Relaxed crystal structures

Fe3Ni8 (C2/m), relaxed in r2SCAN:
{"group": "C2/m", "cell": {"a": 7.883, "b": 3.489, "c": 9.021, "beta": 105.44}, "sites": [["Fe", "2a", 0, 0, 0], ["Fe", "4i", 0.0934, 0, 0.6394], ["Ni", "4i", 0.1828, 0, 0.2709], ["Ni", "4i", 0.273, 0, 0.9098], ["Ni", "4i", 0.3654, 0, 0.5484], ["Ni", "4i", 0.4553, 0, 0.1827]]}

FePd5 (Cmmm), relaxed in OFR2:
{"group": "Cmmm", "cell": {"a": 3.848, "b": 11.444, "c": 3.895}, "sites": [["Fe", "2a", 0, 0, 0], ["Pd", "2c", 0.5, 0, 0.5], ["Pd", "4i", 0, 0.3383, 0], ["Pd", "4j", 0, 0.1637, 0.5]]}

MnAl3 (P-1), relaxed in r2SCAN:
{"group": "P-1", "cell": {"a": 4.857, "b": 10.481, "c": 4.912, "alpha": 75.62, "beta": 95.81, "gamma": 89.98}, "sites": [["Mn", "2i", 0.1339, 0.2017, 0.9625], ["Mn", "2i", 0.4044, 0.3805, 0.172], ["Al", "2i", 0.3557, 0.1564, 0.5283], ["Al", "2i", 0.638, 0.1618, 0.0772], ["Al", "2i", 0.884, 0.0306, 0.7292], ["Al", "2i", 0.8696, 0.2965, 0.4701], ["Al", "2i", 0.864, 0.4069, -0.0784], ["Al", "2i", 0.3361, 0.4173, 0.6526]]}

Nb8Mn (I4/mmm), relaxed in r2SCAN:
{"group": "I4/mmm", "cell": {"a": 9.76, "c": 3.31}, "sites": [["Nb", "8h", 0.3355, 0.3355, 0], ["Nb", "8i", 0.3293, 0, 0], ["Mn", "2a", 0, 0, 0]]}

Nb8Mn (C2/m), relaxed in r2SCAN:
{"group": "C2/m", "cell": {"a": 9.717, "b": 4.657, "c": 8.539, "beta": 125.23}, "sites": [["Mn", "2a", 0, 0, 0], ["Nb", "4i", 0.3344, 0, 0.1067], ["Nb", "4i", 0.6665, 0, 0.2224], ["Nb", "4i", 0.0013, 0, 0.3312], ["Nb", "4i", 0.3343, 0, 0.4416]]}
